Relaxed structures from a DFT study of the etch step (*Ge)(*Si)Si(OH)2 + H2O(g) → (*Si)Si(OH)3 + *GeH (H2O breaking the Si-Ge back bond; once the site has reacted with 1 H2O) on Si0.5Ge0.5(100)-(2×1), with one H on each dimer atom

They can include metastable forms, forms that only their symmetry keeps from distorting, and reference structures, such as a clean host or a free molecule. Many lattices were held, and may come from another functional. Learned potentials proposed many of the starting structures, and made any amorphous part.

A slab (28 Ge, 28 H, 3 O and 28 Si atoms), relaxed in r2SCAN+rVV10 with the first 32 atoms held:
87
Lattice="11.0667 0 0 0 11.0667 0 0 0 25" pbc="T T F"
H 3.598 0.842 6.015
H 9.121 0.841 6.005
H 4.704 1.916 6.021
H 10.257 1.954 6.036
H 0.807 3.582 6.037
H 6.372 3.599 6.016
H 1.93 4.685 6.029
H 7.483 4.721 6.046
H 9.133 6.326 6.044
H 3.584 6.371 6
H 4.724 7.489 6.036
H 10.237 7.505 6.044
H 0.831 9.102 6.049
H 6.342 9.119 6.042
H 1.928 10.234 6.016
H 7.467 10.225 6.018
Ge 2.767 0 6.959
Ge 8.3 0 6.959
Si 0 2.767 6.959
Ge 5.533 2.767 6.959
Ge 2.767 5.533 6.959
Si 8.3 5.533 6.959
Si 0 8.3 6.959
Si 5.533 8.3 6.959
Si 1.383 1.383 8.343
Ge 6.917 1.383 8.343
Si 4.15 4.15 8.343
Ge 9.683 4.15 8.343
Si 1.383 6.917 8.343
Si 6.917 6.917 8.343
Ge 4.15 9.683 8.343
Ge 9.683 9.683 8.343
Si 5.541 0.002 9.718
Si 2.743 2.802 9.678
Si 0.046 5.514 9.706
Ge 5.522 5.541 9.73
Ge 2.749 8.28 9.745
Si 8.267 8.277 9.687
Ge 11.064 0.047 9.763
Ge 8.333 2.74 9.793
Ge 4.147 1.418 11.044
Ge 9.654 6.871 11.031
Si 1.382 4.132 11.107
Si 6.929 4.166 11.063
Si 1.397 9.706 11.065
Ge 6.9 9.657 11.117
Si 9.72 1.404 11.237
Ge 4.141 6.916 11.238
Si 2.765 0.001 12.367
Si 8.241 5.503 12.414
Ge 11.055 8.319 12.377
Ge 5.566 2.842 12.458
Si 0.075 2.781 12.553
Ge 2.706 5.473 12.635
Si 5.531 8.336 12.604
Ge 8.324 11.023 12.584
Si 1.467 1.306 13.829
Si 6.963 6.89 13.819
Si 4.073 9.773 13.833
Ge 6.84 1.37 13.926
Ge 9.675 4.217 13.865
Si 9.774 9.625 13.9
Ge 4.196 4.108 14.03
Ge 1.272 6.976 13.961
Si 4.986 0.436 15.122
Ge 8.77 7.817 15.109
Ge 2.241 8.894 15.121
Si 0.497 10.611 15.057
Ge 3.257 2.17 15.194
Ge 8.507 2.565 15.227
Si 10.482 6.073 15.158
Si 5.555 5.664 15.254
H 9.569 1.529 15.655
O 4.471 6.751 15.898
H 5.356 0 16.502
H 6.969 4.37 16.509
H 3.005 5.827 16.55
H 4.842 7.397 16.51
H 8.331 8.189 16.544
H 0.172 10.995 16.462
H 2.831 2.433 16.647
H 8.008 3.119 16.589
O 6.31 5.075 16.582
H 10.716 5.703 16.584
H 2.603 8.619 16.601
O 2.338 5.128 16.658
H 1.634 5.529 17.176

A slab (28 Ge, 28 H, 3 O and 28 Si atoms), relaxed in r2SCAN+rVV10 with the first 32 atoms held:
87
Lattice="11.0667 0 0 0 11.0667 0 0 0 25" pbc="T T F"
H 3.598 0.842 6.015
H 9.121 0.841 6.005
H 4.704 1.916 6.021
H 10.257 1.954 6.036
H 0.807 3.582 6.037
H 6.372 3.599 6.016
H 1.93 4.685 6.029
H 7.483 4.721 6.046
H 9.133 6.326 6.044
H 3.584 6.371 6
H 4.724 7.489 6.036
H 10.237 7.505 6.044
H 0.831 9.102 6.049
H 6.342 9.119 6.042
H 1.928 10.234 6.016
H 7.467 10.225 6.018
Ge 2.767 0 6.959
Ge 8.3 0 6.959
Si 0 2.767 6.959
Ge 5.533 2.767 6.959
Ge 2.767 5.533 6.959
Si 8.3 5.533 6.959
Si 0 8.3 6.959
Si 5.533 8.3 6.959
Si 1.383 1.383 8.343
Ge 6.917 1.383 8.343
Si 4.15 4.15 8.343
Ge 9.683 4.15 8.343
Si 1.383 6.917 8.343
Si 6.917 6.917 8.343
Ge 4.15 9.683 8.343
Ge 9.683 9.683 8.343
Si 2.743 2.801 9.673
Si 0.038 5.518 9.705
Ge 5.526 5.542 9.731
Ge 2.753 8.28 9.747
Si 8.263 8.28 9.69
Si 5.543 11.062 9.717
Ge 11.065 0.046 9.764
Ge 8.335 2.74 9.794
Ge 4.143 1.409 11.033
Ge 9.642 6.87 11.036
Si 1.374 4.131 11.093
Si 6.934 4.168 11.065
Si 1.398 9.706 11.066
Ge 6.897 9.655 11.129
Si 9.715 1.396 11.238
Ge 4.153 6.924 11.24
Ge 5.57 2.825 12.436
Si 8.232 5.506 12.432
Ge 11.048 8.322 12.372
Si 2.773 11.061 12.37
Si 0.071 2.778 12.54
Ge 2.703 5.478 12.603
Si 5.539 8.336 12.633
Ge 8.322 11.017 12.6
Si 1.453 1.298 13.814
Ge 6.838 1.379 13.933
Ge 9.686 4.219 13.858
Si 6.971 6.888 13.867
Ge 1.289 6.992 13.937
Si 9.773 9.613 13.913
Si 4.073 9.776 13.855
Ge 4.208 4.118 13.976
Si 4.985 0.449 15.135
Ge 3.254 2.187 15.145
Ge 8.802 7.796 15.149
Ge 2.247 8.895 15.137
Si 0.497 10.607 15.057
Ge 8.483 2.607 15.234
Si 10.53 6.057 15.155
Si 5.473 5.71 15.252
H 9.519 1.582 15.748
O 4.445 6.858 15.8
H 5.334 0.048 16.529
H 6.755 4.325 16.548
H 0.162 11.015 16.453
H 2.813 2.504 16.6
H 7.945 3.231 16.552
O 6.087 5.022 16.627
H 10.869 5.652 16.552
H 3.899 6.535 16.55
H 8.382 8.169 16.587
H 2.576 8.618 16.617
H 2.894 4.636 17.713
H 4.386 4.968 17.838
O 3.501 5.362 17.891

A slab (28 Ge, 28 H, 3 O and 28 Si atoms), relaxed in r2SCAN+rVV10 with the first 32 atoms held:
87
Lattice="11.0667 0 0 0 11.0667 0 0 0 25" pbc="T T F"
H 3.598 0.842 6.015
H 9.121 0.841 6.005
H 4.704 1.916 6.021
H 10.257 1.954 6.036
H 0.807 3.582 6.037
H 6.372 3.599 6.016
H 1.93 4.685 6.029
H 7.483 4.721 6.046
H 9.133 6.326 6.044
H 3.584 6.371 6
H 4.724 7.489 6.036
H 10.237 7.505 6.044
H 0.831 9.102 6.049
H 6.342 9.119 6.042
H 1.928 10.234 6.016
H 7.467 10.225 6.018
Ge 2.767 0 6.959
Ge 8.3 0 6.959
Si 0 2.767 6.959
Ge 5.533 2.767 6.959
Ge 2.767 5.533 6.959
Si 8.3 5.533 6.959
Si 0 8.3 6.959
Si 5.533 8.3 6.959
Si 1.383 1.383 8.343
Ge 6.917 1.383 8.343
Si 4.15 4.15 8.343
Ge 9.683 4.15 8.343
Si 1.383 6.917 8.343
Si 6.917 6.917 8.343
Ge 4.15 9.683 8.343
Ge 9.683 9.683 8.343
Si 2.743 2.801 9.674
Si 0.04 5.517 9.706
Ge 5.526 5.541 9.731
Ge 2.752 8.279 9.746
Si 8.265 8.278 9.689
Si 5.542 11.064 9.716
Ge 11.065 0.045 9.764
Ge 8.333 2.741 9.793
Ge 4.144 1.411 11.034
Ge 9.64 6.866 11.037
Si 1.379 4.132 11.097
Si 6.931 4.166 11.067
Si 1.398 9.706 11.064
Ge 6.897 9.655 11.123
Si 9.716 1.398 11.236
Ge 4.153 6.923 11.239
Ge 5.567 2.828 12.444
Si 8.225 5.508 12.435
Ge 11.047 8.322 12.37
Si 2.772 11.063 12.367
Si 0.074 2.777 12.54
Ge 2.717 5.468 12.612
Si 5.539 8.337 12.624
Ge 8.32 11.017 12.592
Si 1.461 1.302 13.816
Si 4.077 9.778 13.845
Ge 6.836 1.371 13.931
Ge 9.678 4.21 13.855
Si 6.953 6.887 13.865
Ge 1.295 6.99 13.933
Si 9.773 9.618 13.907
Ge 4.214 4.112 14.001
Si 4.981 0.447 15.134
Si 10.508 6.069 15.129
Ge 8.784 7.81 15.134
Ge 2.248 8.903 15.125
Si 0.497 10.611 15.051
Ge 3.252 2.184 15.163
Ge 8.501 2.575 15.229
Si 5.494 5.695 15.283
H 9.556 1.538 15.676
O 4.47 6.839 15.836
H 3.755 6.502 16.421
H 5.338 0.03 16.521
H 6.794 4.28 16.513
H 10.828 5.673 16.543
H 0.168 11.006 16.453
H 2.81 2.491 16.611
H 8 3.156 16.578
O 6.197 5.033 16.61
H 8.385 8.172 16.581
H 2.583 8.625 16.606
H 1.615 5.754 17.008
O 2.524 5.637 17.317
H 2.502 5.826 18.261

A slab (28 Ge, 28 H, 3 O and 28 Si atoms), relaxed in r2SCAN+rVV10 with the first 32 atoms held:
87
Lattice="11.0667 0 0 0 11.0667 0 0 0 25" pbc="T T F"
H 3.598 0.842 6.015
H 9.121 0.841 6.005
H 4.704 1.916 6.021
H 10.257 1.954 6.036
H 0.807 3.582 6.037
H 6.372 3.599 6.016
H 1.93 4.685 6.029
H 7.483 4.721 6.046
H 9.133 6.326 6.044
H 3.584 6.371 6
H 4.724 7.489 6.036
H 10.237 7.505 6.044
H 0.831 9.102 6.049
H 6.342 9.119 6.042
H 1.928 10.234 6.016
H 7.467 10.225 6.018
Ge 2.767 0 6.959
Ge 8.3 0 6.959
Si 0 2.767 6.959
Ge 5.533 2.767 6.959
Ge 2.767 5.533 6.959
Si 8.3 5.533 6.959
Si 0 8.3 6.959
Si 5.533 8.3 6.959
Si 1.383 1.383 8.343
Ge 6.917 1.383 8.343
Si 4.15 4.15 8.343
Ge 9.683 4.15 8.343
Si 1.383 6.917 8.343
Si 6.917 6.917 8.343
Ge 4.15 9.683 8.343
Ge 9.683 9.683 8.343
Si 5.541 0.001 9.719
Si 2.745 2.801 9.677
Si 0.047 5.513 9.706
Ge 5.523 5.54 9.73
Ge 2.75 8.28 9.745
Si 8.268 8.276 9.686
Ge 11.065 0.046 9.764
Ge 8.333 2.741 9.793
Ge 4.148 1.418 11.045
Ge 9.653 6.87 11.03
Si 1.383 4.131 11.106
Si 6.93 4.167 11.064
Si 1.397 9.706 11.065
Ge 6.902 9.657 11.117
Si 9.721 1.404 11.236
Ge 4.143 6.916 11.238
Si 2.768 0 12.367
Si 8.242 5.503 12.415
Ge 11.054 8.319 12.375
Ge 5.566 2.844 12.461
Si 0.076 2.78 12.551
Ge 2.707 5.475 12.634
Si 5.532 8.337 12.605
Ge 8.324 11.023 12.585
Si 1.468 1.305 13.827
Si 6.964 6.891 13.821
Si 4.073 9.772 13.834
Ge 6.839 1.37 13.927
Ge 9.676 4.217 13.864
Si 9.774 9.625 13.898
Ge 4.195 4.112 14.033
Ge 1.272 6.978 13.96
Si 4.986 0.437 15.122
Ge 8.773 7.817 15.11
Ge 2.24 8.894 15.121
Si 0.497 10.612 15.055
Ge 3.257 2.171 15.194
Ge 8.508 2.564 15.225
Si 10.484 6.072 15.158
Si 5.557 5.666 15.258
H 9.572 1.528 15.652
O 4.48 6.754 15.912
H 5.353 0.001 16.504
H 6.989 4.382 16.501
H 4.859 7.388 16.532
H 8.336 8.188 16.546
H 0.17 10.997 16.459
H 2.831 2.431 16.648
H 8.011 3.118 16.588
O 6.319 5.075 16.582
H 10.719 5.7 16.583
H 3.012 5.84 16.57
H 2.599 8.621 16.602
O 2.343 5.143 16.678
H 1.663 5.528 17.239

A slab (28 Ge, 28 H, 3 O and 28 Si atoms), relaxed in r2SCAN+rVV10 with the first 32 atoms held:
87
Lattice="11.0667 0 0 0 11.0667 0 0 0 25" pbc="T T F"
H 3.598 0.842 6.015
H 9.121 0.841 6.005
H 4.704 1.916 6.021
H 10.257 1.954 6.036
H 0.807 3.582 6.037
H 6.372 3.599 6.016
H 1.93 4.685 6.029
H 7.483 4.721 6.046
H 9.133 6.326 6.044
H 3.584 6.371 6
H 4.724 7.489 6.036
H 10.237 7.505 6.044
H 0.831 9.102 6.049
H 6.342 9.119 6.042
H 1.928 10.234 6.016
H 7.467 10.225 6.018
Ge 2.767 0 6.959
Ge 8.3 0 6.959
Si 0 2.767 6.959
Ge 5.533 2.767 6.959
Ge 2.767 5.533 6.959
Si 8.3 5.533 6.959
Si 0 8.3 6.959
Si 5.533 8.3 6.959
Si 1.383 1.383 8.343
Ge 6.917 1.383 8.343
Si 4.15 4.15 8.343
Ge 9.683 4.15 8.343
Si 1.383 6.917 8.343
Si 6.917 6.917 8.343
Ge 4.15 9.683 8.343
Ge 9.683 9.683 8.343
Si 5.541 0.001 9.718
Si 2.744 2.801 9.677
Si 0.046 5.514 9.706
Ge 5.523 5.54 9.73
Ge 2.749 8.28 9.745
Si 8.267 8.276 9.687
Ge 11.065 0.047 9.764
Ge 8.333 2.74 9.792
Ge 4.148 1.418 11.043
Ge 9.653 6.871 11.03
Si 1.382 4.131 11.105
Si 6.93 4.166 11.063
Si 1.397 9.706 11.065
Ge 6.902 9.657 11.118
Si 9.72 1.404 11.236
Ge 4.141 6.915 11.237
Si 2.767 0 12.367
Si 8.243 5.502 12.415
Ge 11.055 8.319 12.376
Ge 5.568 2.841 12.457
Si 0.076 2.78 12.551
Ge 2.704 5.475 12.633
Si 5.531 8.336 12.604
Ge 8.325 11.023 12.585
Si 1.468 1.305 13.828
Si 6.966 6.891 13.818
Si 4.073 9.773 13.833
Ge 6.841 1.37 13.927
Ge 9.678 4.217 13.865
Si 9.774 9.625 13.899
Ge 4.196 4.11 14.025
Ge 1.27 6.977 13.959
Si 4.987 0.435 15.121
Ge 8.773 7.817 15.11
Ge 2.241 8.892 15.12
Si 0.498 10.611 15.057
Ge 3.259 2.171 15.19
Ge 8.511 2.562 15.225
Si 10.485 6.072 15.16
Si 5.56 5.661 15.25
H 9.573 1.525 15.65
O 4.478 6.746 15.899
H 6.986 4.373 16.497
H 3.012 5.833 16.532
H 4.851 7.413 16.488
H 8.333 8.188 16.546
H 0.17 10.997 16.46
H 5.352 11.064 16.502
H 2.831 2.431 16.643
H 8.014 3.115 16.589
O 2.33 5.143 16.606
O 6.32 5.07 16.576
H 10.719 5.701 16.584
H 2.605 8.618 16.6
H 1.695 5.481 17.244

A slab (28 Ge, 28 H, 3 O and 28 Si atoms), relaxed in r2SCAN+rVV10 with the first 32 atoms held:
87
Lattice="11.0667 0 0 0 11.0667 0 0 0 25" pbc="T T F"
H 3.598 0.842 6.015
H 9.121 0.841 6.006
H 4.704 1.916 6.021
H 10.257 1.954 6.036
H 0.807 3.582 6.037
H 6.372 3.599 6.017
H 1.93 4.685 6.029
H 7.483 4.721 6.046
H 9.133 6.326 6.044
H 3.584 6.371 6
H 4.724 7.488 6.036
H 10.237 7.505 6.044
H 0.831 9.102 6.049
H 6.342 9.119 6.042
H 1.928 10.234 6.017
H 7.467 10.225 6.018
Ge 2.767 0 6.959
Ge 8.3 0 6.959
Si 0 2.767 6.959
Ge 5.533 2.767 6.959
Ge 2.767 5.533 6.959
Si 8.3 5.533 6.959
Si 0 8.3 6.959
Si 5.533 8.3 6.959
Si 1.383 1.383 8.343
Ge 6.917 1.383 8.343
Si 4.15 4.15 8.343
Ge 9.683 4.15 8.343
Si 1.383 6.917 8.343
Si 6.917 6.917 8.343
Ge 4.15 9.683 8.343
Ge 9.683 9.683 8.343
Si 2.731 2.807 9.672
Si 0.025 5.522 9.728
Ge 5.533 5.538 9.734
Ge 2.762 8.277 9.744
Si 8.265 8.274 9.695
Si 5.549 11.047 9.697
Ge 11.064 0.049 9.762
Ge 8.334 2.753 9.796
Ge 4.121 1.366 10.981
Si 1.386 4.147 11.119
Si 6.923 4.163 11.084
Ge 9.595 6.851 11.081
Si 1.396 9.696 11.05
Ge 6.911 9.668 11.121
Si 9.723 1.414 11.234
Ge 4.181 6.937 11.241
Ge 5.557 2.737 12.362
Ge 11.06 8.308 12.353
Si 2.757 11.058 12.359
Si 8.161 5.503 12.525
Si 0.06 2.797 12.56
Ge 2.747 5.5 12.622
Si 5.555 8.367 12.632
Ge 8.339 11.031 12.589
Si 1.464 1.318 13.812
Si 4.076 9.793 13.841
Ge 6.834 1.364 13.917
Ge 4.193 3.992 13.888
Ge 9.66 4.216 13.901
Ge 1.302 6.99 13.933
Si 9.826 9.652 13.872
Si 6.938 6.975 13.964
H 5.315 4.676 14.687
Si 4.988 0.443 15.138
Ge 8.882 7.857 15.099
Ge 2.238 8.918 15.108
Si 0.508 10.644 15.052
Ge 3.255 2.165 15.164
Si 10.545 6.066 15.156
Ge 8.36 2.678 15.273
O 4.135 6.38 15.857
H 9.324 1.709 15.994
Si 5.74 6.707 15.983
H 7.614 3.401 16.422
H 3.596 6.954 16.417
H 0.151 11.031 16.448
H 5.345 0.04 16.526
H 2.82 2.547 16.595
H 10.876 5.701 16.564
O 5.724 8.219 16.634
H 8.543 8.257 16.559
H 2.6 8.619 16.589
H 6.817 4.875 16.768
O 6.533 5.755 17.045
H 6.567 8.549 16.963
